Relaxed structures from a DFT study of the hcp Ru(0001) / Rh2Si-terminated MnP-type RhSi(101) junction

They can include metastable forms and reference structures, such as a clean host or a free molecule. Learned potentials proposed many of the starting structures, and made any amorphous part.

The stack (Rh36Ru60Si36), relaxed in r2SCAN under constraints:
132
Lattice="8.2821 0 0 0 9.3186 0 0 0 36" pbc="T T F"
Ru 0 1.558 6.5
Ru 2.761 1.558 6.5
Ru 5.521 1.558 6.5
Ru 1.38 3.887 6.5
Ru 4.141 3.887 6.5
Ru 6.902 3.887 6.5
Ru 0 6.217 6.5
Ru 2.761 6.217 6.5
Ru 5.521 6.217 6.5
Ru 1.38 8.547 6.5
Ru 4.141 8.547 6.5
Ru 6.902 8.547 6.5
Ru 1.38 2.325 8.622
Ru 4.141 2.325 8.622
Ru 6.902 2.325 8.622
Ru 0 4.655 8.622
Ru 2.761 4.655 8.622
Ru 5.521 4.655 8.622
Ru 1.38 6.984 8.622
Ru 4.141 6.984 8.622
Ru 6.902 6.984 8.622
Ru 0 9.314 8.622
Ru 2.761 9.314 8.622
Ru 5.521 9.314 8.622
Ru 2.757 1.567 10.734
Ru 5.527 1.561 10.744
Ru 8.276 1.557 10.745
Ru 4.144 3.888 10.736
Ru 6.906 3.881 10.743
Ru 2.768 6.214 10.734
Ru 8.267 6.213 10.74
Ru 6.895 8.546 10.74
Ru 1.373 8.552 10.734
Ru 1.384 3.886 10.75
Ru 5.527 6.214 10.757
Ru 4.16 8.548 10.752
Ru 2.764 0.009 12.805
Ru 1.37 6.978 12.815
Ru 5.542 0.027 12.903
Ru 8.262 0.001 12.879
Ru 1.382 2.313 12.887
Ru 4.131 2.318 12.882
Ru 6.909 2.326 12.872
Ru 5.537 4.639 12.888
Ru 0.001 4.662 12.869
Ru 2.776 4.671 12.856
Ru 4.141 6.986 12.863
Ru 6.89 7 12.883
Ru 1.446 8.503 14.842
Ru 4.125 3.901 14.923
Ru 0.007 6.228 14.923
Ru 2.727 6.237 14.945
Ru 4.133 8.566 14.941
Ru 0.023 1.532 15.018
Ru 2.763 1.542 14.975
Ru 5.483 1.611 15.02
Ru 1.382 3.943 14.972
Ru 6.946 3.885 15.018
Ru 5.549 6.171 14.977
Ru 6.898 8.522 15.024
Si 0.35 9.132 16.797
Si 1.158 2.582 16.883
Si 1.179 5.411 16.891
Si 4.98 7.409 16.922
Si 4.771 0.529 17.035
Si 5.58 3.982 16.995
Rh 2.678 8.479 17.238
Rh 3.635 2.591 17.329
Rh 3.727 5.471 17.285
Rh 7.008 5.858 17.336
Rh 6.98 2.085 17.354
Rh 6.694 8.662 17.875
Si 2.655 0.915 18.791
Si 2.663 4.062 18.896
Si 2.585 6.903 18.878
Si 7.195 3.968 19.015
Rh 0.824 2.525 19.346
Rh 0.759 5.445 19.391
Si 7.324 7.037 19.429
Rh 0.814 8.68 19.43
Si 7.347 0.983 19.474
Rh 4.873 7.147 19.536
Rh 4.925 0.952 19.553
Rh 4.93 4.02 19.556
Rh 2.622 0.944 21.191
Rh 6.834 2.572 21.172
Rh 2.594 4.024 21.236
Rh 6.818 5.502 21.185
Rh 2.604 7.091 21.219
Rh 6.82 8.663 21.18
Si 4.443 2.502 21.399
Si 4.445 5.558 21.39
Si 4.429 8.684 21.361
Si 0.844 2.467 21.913
Si 0.825 5.567 21.924
Si 0.86 8.685 21.903
Si 7.254 0.915 22.966
Si 7.254 4.022 22.966
Si 7.254 7.128 22.966
Si 3.663 0.915 23.448
Si 3.663 4.022 23.448
Si 3.663 7.128 23.448
Rh 1.293 0.915 23.706
Rh 5.464 2.469 23.685
Rh 1.293 4.022 23.706
Rh 5.464 5.575 23.685
Rh 1.293 7.128 23.706
Rh 5.464 8.681 23.685
Rh 7.336 0.915 25.407
Rh 3.224 2.469 25.387
Rh 7.336 4.022 25.407
Rh 3.224 5.575 25.387
Rh 7.336 7.128 25.407
Rh 3.224 8.681 25.387
Si 0.854 2.469 25.644
Si 0.854 5.575 25.644
Si 0.854 8.681 25.644
Si 5.546 2.469 26.126
Si 5.546 5.575 26.126
Si 5.546 8.681 26.126
Si 3.68 0.915 27.176
Si 3.68 4.022 27.176
Si 3.68 7.128 27.176
Si 0.089 0.915 27.658
Si 0.089 4.022 27.658
Si 0.089 7.128 27.658
Rh 6.001 0.915 27.915
Rh 1.89 2.469 27.895
Rh 6.001 4.022 27.915
Rh 1.89 5.575 27.895
Rh 6.001 7.128 27.915
Rh 1.89 8.681 27.895

The stack (Rh36Ru60Si36), relaxed in r2SCAN under constraints:
132
Lattice="8.2821 0 0 0 9.3186 0 0 0 36" pbc="T T F"
Ru 0 1.558 6.5
Ru 2.761 1.558 6.5
Ru 5.521 1.558 6.5
Ru 1.38 3.887 6.5
Ru 4.141 3.887 6.5
Ru 6.902 3.887 6.5
Ru 0 6.217 6.5
Ru 2.761 6.217 6.5
Ru 5.521 6.217 6.5
Ru 1.38 8.547 6.5
Ru 4.141 8.547 6.5
Ru 6.902 8.547 6.5
Ru 1.38 2.325 8.622
Ru 4.141 2.325 8.622
Ru 6.902 2.325 8.622
Ru 0 4.655 8.622
Ru 2.761 4.655 8.622
Ru 5.521 4.655 8.622
Ru 1.38 6.984 8.622
Ru 4.141 6.984 8.622
Ru 6.902 6.984 8.622
Ru 0 9.314 8.622
Ru 2.761 9.314 8.622
Ru 5.521 9.314 8.622
Ru 0.011 1.564 10.733
Ru 2.769 1.557 10.74
Ru 1.389 3.887 10.745
Ru 4.14 3.893 10.744
Ru 6.906 3.897 10.734
Ru 2.758 6.211 10.744
Ru 5.521 6.217 10.737
Ru 1.399 8.543 10.74
Ru 6.896 8.545 10.733
Ru 5.505 1.56 10.753
Ru -0.001 6.216 10.751
Ru 4.139 8.543 10.757
Ru 6.905 2.339 12.807
Ru 0.016 9.307 12.815
Ru 2.778 0.011 12.882
Ru 1.405 2.329 12.878
Ru 4.125 2.358 12.903
Ru 0.002 4.643 12.887
Ru 5.537 4.647 12.885
Ru 2.76 4.657 12.873
Ru 1.385 6.992 12.87
Ru 4.131 6.967 12.889
Ru 6.89 7.001 12.855
Ru 5.526 9.316 12.863
Ru 8.225 1.514 14.84
Ru 5.535 1.578 14.94
Ru 5.544 6.23 14.928
Ru 1.381 8.557 14.925
Ru 6.94 8.569 14.943
Ru 2.77 1.534 15.025
Ru 1.365 3.862 15.013
Ru 4.186 3.939 15.025
Ru 6.906 3.872 14.979
Ru 2.725 6.216 15.02
Ru 0.003 6.276 14.972
Ru 4.119 8.502 14.975
Si 1.035 2.143 16.796
Si 4.683 0.424 16.92
Si 0.233 4.914 16.876
Si 0.206 7.746 16.891
Si 4.903 2.863 17.041
Si 4.091 6.298 16.999
Rh 6.99 1.478 17.233
Rh 6.054 4.926 17.346
Rh 5.933 7.804 17.283
Rh 2.663 8.183 17.337
Rh 2.675 4.411 17.356
Rh 2.972 1.674 17.877
Si 7 3.225 18.794
Si 6.997 6.417 18.905
Si 7.077 9.233 18.882
Si 2.463 6.292 19.013
Rh 0.54 4.85 19.341
Si 2.342 0.048 19.428
Rh 0.566 1.688 19.432
Rh 0.625 7.776 19.393
Rh 4.788 0.158 19.541
Si 2.308 3.314 19.476
Rh 4.731 3.288 19.556
Rh 4.728 6.35 19.558
Rh 7.056 0.101 21.222
Rh 2.839 1.674 21.182
Rh 7.035 3.274 21.193
Rh 2.82 4.905 21.171
Rh 7.064 6.355 21.241
Rh 2.841 7.834 21.188
Si 5.229 1.695 21.363
Si 5.214 4.834 21.402
Si 5.213 7.89 21.394
Si 0.516 1.698 21.905
Si 0.53 4.798 21.915
Si 0.552 7.898 21.927
Si 2.404 0.141 22.969
Si 2.404 3.247 22.969
Si 2.404 6.353 22.969
Si 5.994 0.141 23.451
Si 5.994 3.247 23.451
Si 5.994 6.353 23.451
Rh 0.082 0.141 23.708
Rh 4.194 1.694 23.688
Rh 0.082 3.247 23.708
Rh 4.194 4.8 23.688
Rh 0.082 6.353 23.708
Rh 4.194 7.906 23.688
Rh 2.322 0.141 25.41
Rh 6.434 1.694 25.389
Rh 2.322 3.247 25.41
Rh 6.434 4.8 25.389
Rh 2.322 6.353 25.41
Rh 6.434 7.906 25.389
Si 0.522 1.694 25.647
Si 0.522 4.8 25.647
Si 0.522 7.906 25.647
Si 4.112 1.694 26.129
Si 4.112 4.8 26.129
Si 4.112 7.906 26.129
Si 5.978 0.141 27.179
Si 5.978 3.247 27.179
Si 5.978 6.353 27.179
Si 1.286 0.141 27.66
Si 1.286 3.247 27.66
Si 1.286 6.353 27.66
Rh 3.656 0.141 27.918
Rh 7.768 1.694 27.898
Rh 3.656 3.247 27.918
Rh 7.768 4.8 27.898
Rh 3.656 6.353 27.918
Rh 7.768 7.906 27.898

The stack (Rh36Ru60Si36), relaxed in r2SCAN under constraints:
132
Lattice="8.2821 0 0 0 9.3186 0 0 0 36" pbc="T T F"
Ru 0 1.558 6.5
Ru 2.761 1.558 6.5
Ru 5.521 1.558 6.5
Ru 1.38 3.887 6.5
Ru 4.141 3.887 6.5
Ru 6.902 3.887 6.5
Ru 0 6.217 6.5
Ru 2.761 6.217 6.5
Ru 5.521 6.217 6.5
Ru 1.38 8.547 6.5
Ru 4.141 8.547 6.5
Ru 6.902 8.547 6.5
Ru 1.38 2.325 8.622
Ru 4.141 2.325 8.622
Ru 6.902 2.325 8.622
Ru 0 4.655 8.622
Ru 2.761 4.655 8.622
Ru 5.521 4.655 8.622
Ru 1.38 6.984 8.622
Ru 4.141 6.984 8.622
Ru 6.902 6.984 8.622
Ru 0 9.314 8.622
Ru 2.761 9.314 8.622
Ru 5.521 9.314 8.622
Ru 0 1.566 10.748
Ru 2.767 1.566 10.725
Ru 5.531 1.561 10.736
Ru 1.379 3.893 10.736
Ru 4.139 3.892 10.748
Ru 2.757 6.218 10.721
Ru 8.273 6.215 10.749
Ru 1.369 8.542 10.742
Ru 4.151 8.547 10.741
Ru 6.909 8.541 10.737
Ru 6.896 3.892 10.751
Ru 5.536 6.216 10.761
Ru 2.752 0.005 12.796
Ru 5.553 0.003 12.855
Ru 8.274 0.019 12.875
Ru 1.407 2.336 12.862
Ru 4.151 2.328 12.874
Ru 6.896 2.34 12.857
Ru 8.263 4.647 12.912
Ru 2.753 4.677 12.85
Ru 5.508 4.651 12.899
Ru 1.383 6.97 12.862
Ru 4.143 6.976 12.86
Ru 6.927 6.998 12.887
Ru 4.13 8.563 14.839
Ru 2.802 1.5 14.916
Ru 5.559 1.532 14.93
Ru 1.388 3.879 14.947
Ru 1.423 8.517 14.916
Ru 0.028 1.624 14.959
Ru 8.237 6.188 14.988
Ru 2.755 6.252 14.956
Ru 5.513 6.278 15.015
Ru 6.896 8.565 15.009
Ru 4.063 3.869 15.066
Ru 6.892 3.892 15.061
Si 0.514 0.258 16.847
Si 5.191 7.947 16.833
Si 4.349 2.219 16.864
Si 4.735 5.081 16.906
Si 0.095 3.762 17.024
Si 0.938 7.021 17.012
Rh 2.86 8.549 17.232
Rh 6.882 1.849 17.32
Rh 1.833 2.154 17.279
Rh 2.367 4.98 17.346
Rh 6.972 5.607 17.387
Rh 7.197 8.296 17.846
Si 2.96 6.788 18.78
Si 3.029 0.775 18.892
Si 2.967 3.438 18.942
Si 6.705 3.683 19.022
Rh 4.762 5.114 19.349
Si 6.624 0.613 19.385
Rh 4.885 2.172 19.418
Rh 4.788 8.326 19.414
Rh 0.757 0.465 19.529
Rh 0.701 3.657 19.544
Rh 0.692 6.659 19.513
Si 6.519 6.686 19.497
Rh 3.01 0.546 21.229
Rh 7.088 2.121 21.191
Rh 7.045 5.069 21.16
Rh 2.986 6.71 21.184
Rh 7.073 8.319 21.174
Rh 3.013 3.611 21.255
Si 1.166 2.072 21.385
Si 1.166 5.147 21.4
Si 1.179 8.274 21.356
Si 4.796 2.072 21.932
Si 4.76 5.176 21.922
Si 4.753 8.279 21.907
Si 6.64 0.516 22.968
Si 6.64 3.622 22.968
Si 6.64 6.728 22.968
Si 1.948 0.516 23.449
Si 1.948 3.622 23.449
Si 1.948 6.728 23.449
Rh 4.318 0.516 23.707
Rh 0.148 2.069 23.687
Rh 4.318 3.622 23.707
Rh 0.148 5.175 23.687
Rh 4.318 6.728 23.707
Rh 0.148 8.281 23.687
Rh 6.558 0.516 25.409
Rh 2.388 2.069 25.388
Rh 6.558 3.622 25.409
Rh 2.388 5.175 25.388
Rh 6.558 6.728 25.409
Rh 2.388 8.281 25.388
Si 4.757 2.069 25.646
Si 4.757 5.175 25.646
Si 4.757 8.281 25.646
Si 0.066 2.069 26.127
Si 0.066 5.175 26.127
Si 0.066 8.281 26.127
Si 1.932 0.516 27.178
Si 1.932 3.622 27.178
Si 1.932 6.728 27.178
Si 5.522 0.516 27.659
Si 5.522 3.622 27.659
Si 5.522 6.728 27.659
Rh 7.892 0.516 27.917
Rh 3.722 2.069 27.897
Rh 7.892 3.622 27.917
Rh 3.722 5.175 27.897
Rh 7.892 6.728 27.917
Rh 3.722 8.281 27.897

The stack (Rh37Ru60Si37), relaxed in r2SCAN under constraints:
134
Lattice="8.2821 0 0 0 9.3186 0 0 0 36" pbc="T T F"
Ru 0 1.558 6.5
Ru 2.761 1.558 6.5
Ru 5.521 1.558 6.5
Ru 1.38 3.887 6.5
Ru 4.141 3.887 6.5
Ru 6.902 3.887 6.5
Ru 0 6.217 6.5
Ru 2.761 6.217 6.5
Ru 5.521 6.217 6.5
Ru 1.38 8.547 6.5
Ru 4.141 8.547 6.5
Ru 6.902 8.547 6.5
Ru 1.38 2.325 8.622
Ru 4.141 2.325 8.622
Ru 6.902 2.325 8.622
Ru 0 4.655 8.622
Ru 2.761 4.655 8.622
Ru 5.521 4.655 8.622
Ru 1.38 6.984 8.622
Ru 4.141 6.984 8.622
Ru 6.902 6.984 8.622
Ru 0 9.314 8.622
Ru 2.761 9.314 8.622
Ru 5.521 9.314 8.622
Ru 5.519 1.547 10.738
Ru 0.006 1.557 10.747
Ru 2.758 1.562 10.731
Ru 4.129 3.884 10.745
Ru 6.913 3.887 10.732
Ru 2.751 6.215 10.74
Ru 5.53 6.224 10.725
Ru 4.151 8.548 10.736
Ru 6.909 8.542 10.747
Ru 1.387 3.884 10.754
Ru 0.001 6.221 10.753
Ru 1.366 8.55 10.751
Ru 2.765 0.008 12.836
Ru 6.905 2.322 12.825
Ru 5.536 4.657 12.801
Ru 4.145 6.975 12.841
Ru 8.27 0.01 12.9
Ru 1.394 2.32 12.908
Ru 4.122 2.305 12.866
Ru 0.022 4.655 12.881
Ru 2.752 4.675 12.878
Ru 1.385 6.999 12.865
Ru 6.91 6.987 12.909
Ru 5.538 9.3 12.885
Ru 5.534 1.553 14.938
Ru 4.2 3.888 14.911
Ru 6.913 3.862 14.892
Ru 5.488 6.169 14.91
Ru 4.095 8.493 14.895
Ru 2.755 1.534 14.99
Ru 8.272 1.613 14.994
Ru 1.389 3.875 15.006
Ru 0.076 6.198 14.998
Ru 2.771 6.279 15.002
Ru 1.384 8.586 14.976
Ru 6.936 8.531 15.058
Si 6.924 6.447 16.849
Si 5.233 9.297 16.799
Si 4.29 2.425 16.861
Si 8.143 3.533 16.939
Si 3.446 4.983 16.876
Si 0.539 0.714 17.125
Si 0.868 7.574 17.09
Rh 5.736 4.473 17.3
Rh 2.811 9.047 17.303
Rh 4.612 7.011 17.375
Rh 1.252 5.34 17.513
Rh 6.583 1.888 17.601
Rh 2.07 2.577 17.65
Rh 7.102 8.53 17.988
Si 2.678 7.079 18.95
Si 2.628 0.943 19.221
Si 2.563 4.263 19.233
Si 6.37 4.024 19.51
Rh 4.448 2.523 19.626
Si 6.245 7.012 19.63
Si 6.223 0.928 19.715
Rh 4.481 8.695 19.715
Rh 0.35 0.904 19.85
Rh 4.467 5.482 19.795
Rh 0.414 7.087 19.785
Rh 0.361 3.925 19.9
Rh 2.659 0.885 21.522
Rh 6.711 2.493 21.464
Rh 2.685 3.961 21.545
Rh 6.768 5.528 21.474
Rh 2.666 7.09 21.458
Rh 6.75 8.606 21.451
Si 0.841 8.617 21.64
Si 0.825 2.443 21.707
Si 0.85 5.529 21.665
Si 4.438 2.435 22.192
Si 4.445 5.541 22.204
Si 4.432 8.634 22.178
Si 6.309 0.879 23.251
Si 6.309 3.986 23.251
Si 6.309 7.092 23.251
Si 1.617 0.879 23.732
Si 1.617 3.986 23.732
Si 1.617 7.092 23.732
Rh 3.987 0.879 23.99
Rh 8.098 2.432 23.969
Rh 3.987 3.986 23.99
Rh 8.098 5.539 23.969
Rh 3.987 7.092 23.99
Rh 8.098 8.645 23.969
Rh 6.227 0.879 25.691
Rh 2.056 2.432 25.671
Rh 6.227 3.986 25.691
Rh 2.056 5.539 25.671
Rh 6.227 7.092 25.691
Rh 2.056 8.645 25.671
Si 4.426 2.432 25.929
Si 4.426 5.539 25.929
Si 4.426 8.645 25.929
Si 8.017 2.432 26.41
Si 8.017 5.539 26.41
Si 8.017 8.645 26.41
Si 1.601 0.879 27.46
Si 1.601 3.986 27.46
Si 1.601 7.092 27.46
Si 5.191 0.879 27.942
Si 5.191 3.986 27.942
Si 5.191 7.092 27.942
Rh 7.561 0.879 28.2
Rh 3.39 2.432 28.179
Rh 7.561 3.986 28.2
Rh 3.39 5.539 28.179
Rh 7.561 7.092 28.2
Rh 3.39 8.645 28.179

The stack (Rh38Ru60Si38), relaxed in r2SCAN under constraints:
136
Lattice="8.2821 0 0 0 9.3186 0 0 0 36" pbc="T T F"
Ru 0 1.558 6.5
Ru 2.761 1.558 6.5
Ru 5.521 1.558 6.5
Ru 1.38 3.887 6.5
Ru 4.141 3.887 6.5
Ru 6.902 3.887 6.5
Ru 0 6.217 6.5
Ru 2.761 6.217 6.5
Ru 5.521 6.217 6.5
Ru 1.38 8.547 6.5
Ru 4.141 8.547 6.5
Ru 6.902 8.547 6.5
Ru 1.38 2.325 8.622
Ru 4.141 2.325 8.622
Ru 6.902 2.325 8.622
Ru 0 4.655 8.622
Ru 2.761 4.655 8.622
Ru 5.521 4.655 8.622
Ru 1.38 6.984 8.622
Ru 4.141 6.984 8.622
Ru 6.902 6.984 8.622
Ru 0 9.314 8.622
Ru 2.761 9.314 8.622
Ru 5.521 9.314 8.622
Ru 0.004 1.564 10.725
Ru 2.769 1.556 10.747
Ru 5.505 1.557 10.746
Ru 1.402 3.887 10.743
Ru 4.142 3.885 10.747
Ru 6.892 3.894 10.728
Ru 0.008 6.225 10.73
Ru 2.777 6.216 10.742
Ru 5.501 6.219 10.742
Ru 1.401 8.546 10.743
Ru 6.892 8.548 10.728
Ru 4.135 8.543 10.751
Ru 6.903 2.349 12.819
Ru 8.272 4.665 12.792
Ru 6.896 6.994 12.813
Ru 8.27 9.317 12.803
Ru 2.774 0.011 12.901
Ru 1.376 2.312 12.866
Ru 4.124 2.335 12.903
Ru 5.528 4.646 12.882
Ru 2.8 4.664 12.895
Ru 1.391 6.971 12.87
Ru 4.132 6.997 12.925
Ru 5.529 9.3 12.878
Ru 8.194 1.53 14.914
Ru 5.571 1.57 14.92
Ru 1.338 3.909 14.893
Ru 8.236 6.215 14.892
Ru 1.304 8.536 14.914
Ru 6.966 8.518 14.943
Ru 6.966 3.9 14.965
Ru 5.594 6.204 14.974
Ru 2.714 1.601 15.062
Ru 4.199 3.885 15.065
Ru 2.735 6.225 15.058
Ru 4.174 8.608 15.068
Si 0.661 2.651 16.821
Si 4.387 6.909 16.812
Si 2.432 9.169 16.82
Si 6.194 0.245 16.933
Si 4.399 1.994 16.908
Si 2.588 4.313 16.852
Si 0.69 7.292 16.924
Si 6.043 4.915 17.038
Rh 0.157 4.908 17.373
Rh 6.691 2.546 17.523
Rh 0.169 0.286 17.65
Rh 6.715 7.188 17.809
Rh 2.432 1.875 18.049
Rh 2.549 6.326 17.991
Rh 4.296 8.834 18.053
Rh 4.34 3.977 18.321
Si 7.975 2.181 19.483
Si 7.915 5.64 19.537
Si 7.919 8.327 19.619
Rh 1.446 3.872 20.125
Si 3.32 5.437 20.091
Si 3.293 8.382 20.14
Si 3.31 2.288 20.173
Rh 1.453 0.605 20.268
Rh 5.688 2.338 20.325
Rh 5.707 5.366 20.331
Rh 1.427 6.933 20.423
Rh 5.681 8.499 20.431
Rh 3.749 0.74 21.963
Rh 7.981 2.292 21.963
Rh 3.746 3.842 21.953
Rh 7.947 5.336 22
Rh 3.776 6.894 22.01
Rh 7.947 8.51 22.042
Si 6.13 0.75 22.156
Si 6.124 3.826 22.15
Si 6.146 6.927 22.19
Si 1.439 3.825 22.641
Si 1.439 0.721 22.693
Si 1.447 6.93 22.762
Si 3.327 2.271 23.755
Si 3.327 5.377 23.755
Si 3.327 8.484 23.755
Si 6.917 2.271 24.237
Si 6.917 5.377 24.237
Si 6.917 8.484 24.237
Rh 5.117 0.718 24.474
Rh 1.005 2.271 24.494
Rh 5.117 3.824 24.474
Rh 1.005 5.377 24.494
Rh 5.117 6.931 24.474
Rh 1.005 8.484 24.494
Rh 7.357 0.718 26.175
Rh 3.245 2.271 26.196
Rh 7.357 3.824 26.175
Rh 3.245 5.377 26.196
Rh 7.357 6.931 26.175
Rh 3.245 8.484 26.196
Si 1.444 0.718 26.433
Si 1.444 3.824 26.433
Si 1.444 6.931 26.433
Si 5.035 0.718 26.915
Si 5.035 3.824 26.915
Si 5.035 6.931 26.915
Si 6.901 2.271 27.965
Si 6.901 5.377 27.965
Si 6.901 8.484 27.965
Si 2.209 2.271 28.446
Si 2.209 5.377 28.446
Si 2.209 8.484 28.446
Rh 0.409 0.718 28.684
Rh 4.579 2.271 28.704
Rh 0.409 3.824 28.684
Rh 4.579 5.377 28.704
Rh 0.409 6.931 28.684
Rh 4.579 8.484 28.704

The stack (Rh36Ru60Si36), relaxed in r2SCAN under constraints:
132
Lattice="8.2821 0 0 0 9.3186 0 0 0 36" pbc="T T F"
Ru 0 1.558 6.5
Ru 2.761 1.558 6.5
Ru 5.521 1.558 6.5
Ru 1.38 3.887 6.5
Ru 4.141 3.887 6.5
Ru 6.902 3.887 6.5
Ru 0 6.217 6.5
Ru 2.761 6.217 6.5
Ru 5.521 6.217 6.5
Ru 1.38 8.547 6.5
Ru 4.141 8.547 6.5
Ru 6.902 8.547 6.5
Ru 1.38 2.325 8.622
Ru 4.141 2.325 8.622
Ru 6.902 2.325 8.622
Ru 0 4.655 8.622
Ru 2.761 4.655 8.622
Ru 5.521 4.655 8.622
Ru 1.38 6.984 8.622
Ru 4.141 6.984 8.622
Ru 6.902 6.984 8.622
Ru 0 9.314 8.622
Ru 2.761 9.314 8.622
Ru 5.521 9.314 8.622
Ru 0.006 1.558 10.737
Ru 2.757 1.559 10.741
Ru 5.525 1.554 10.737
Ru 1.374 3.893 10.744
Ru 4.131 3.893 10.734
Ru 6.915 3.897 10.733
Ru 0.003 6.219 10.746
Ru 5.525 6.223 10.745
Ru 4.149 8.549 10.729
Ru 1.379 8.55 10.744
Ru 2.763 6.215 10.75
Ru 6.893 8.547 10.752
Ru 4.151 2.339 12.823
Ru 6.899 2.334 12.838
Ru 5.535 4.653 12.846
Ru 4.151 6.999 12.845
Ru 8.261 9.314 12.848
Ru 5.493 0.005 12.904
Ru 1.386 2.349 12.89
Ru 2.73 4.649 12.877
Ru 0.005 4.666 12.88
Ru 1.378 6.989 12.875
Ru 6.922 6.997 12.909
Ru 2.782 9.314 12.862
Ru 8.24 1.524 14.889
Ru 2.816 1.562 14.931
Ru 4.155 3.886 14.904
Ru 5.519 6.19 14.897
Ru 1.369 8.602 14.886
Ru 5.53 1.598 14.959
Ru 6.894 3.865 14.966
Ru 2.8 6.194 14.982
Ru 0.007 6.263 15.033
Ru 4.141 8.529 15.03
Ru 6.887 8.568 14.989
Ru 1.33 3.895 15.104
Si 1.36 2.077 16.814
Si 2.016 7.331 16.848
Si 5.584 4.375 17.044
Si 2.698 4.627 16.988
Si 6.631 6.742 16.955
Si 5.228 0.275 17.057
Rh 4.069 2.584 17.211
Rh 2.751 0.165 17.259
Rh 7.167 1.823 17.296
Rh 8.016 4.636 17.293
Rh 4.282 6.587 17.27
Rh 8.269 8.321 17.286
Si 0.117 6.45 18.791
Si 0.162 0.571 18.897
Si 0.116 3.101 18.924
Si 3.83 0.229 19.318
Rh 6.167 0.113 19.427
Si 3.787 3.389 19.366
Rh 1.887 4.855 19.397
Rh 1.913 7.95 19.434
Rh 2.029 1.833 19.51
Rh 6.127 3.531 19.458
Si 3.693 6.421 19.47
Rh 6.13 6.479 19.47
Rh 0.134 0.25 21.229
Rh 4.277 1.782 21.178
Rh 0.124 3.332 21.242
Rh 4.22 4.876 21.18
Rh 0.114 6.45 21.196
Rh 4.226 8.041 21.169
Si 6.601 1.786 21.344
Si 6.597 4.905 21.388
Si 6.601 8.012 21.376
Si 1.938 1.792 21.939
Si 1.895 4.906 21.921
Si 1.902 7.998 21.909
Si 3.78 0.239 22.966
Si 3.78 3.346 22.966
Si 3.78 6.452 22.966
Si 7.37 0.239 23.447
Si 7.37 3.346 23.447
Si 7.37 6.452 23.447
Rh 1.458 0.239 23.705
Rh 5.569 1.793 23.684
Rh 1.458 3.346 23.705
Rh 5.569 4.899 23.684
Rh 1.458 6.452 23.705
Rh 5.569 8.005 23.684
Rh 3.698 0.239 25.406
Rh 7.809 1.793 25.386
Rh 3.698 3.346 25.406
Rh 7.809 4.899 25.386
Rh 3.698 6.452 25.406
Rh 7.809 8.005 25.386
Si 1.897 1.793 25.644
Si 1.897 4.899 25.644
Si 1.897 8.005 25.644
Si 5.488 1.793 26.125
Si 5.488 4.899 26.125
Si 5.488 8.005 26.125
Si 7.354 0.239 27.175
Si 7.354 3.346 27.175
Si 7.354 6.452 27.175
Si 2.662 0.239 27.657
Si 2.662 3.346 27.657
Si 2.662 6.452 27.657
Rh 5.032 0.239 27.915
Rh 0.861 1.793 27.894
Rh 5.032 3.346 27.915
Rh 0.861 4.899 27.894
Rh 5.032 6.452 27.915
Rh 0.861 8.005 27.894
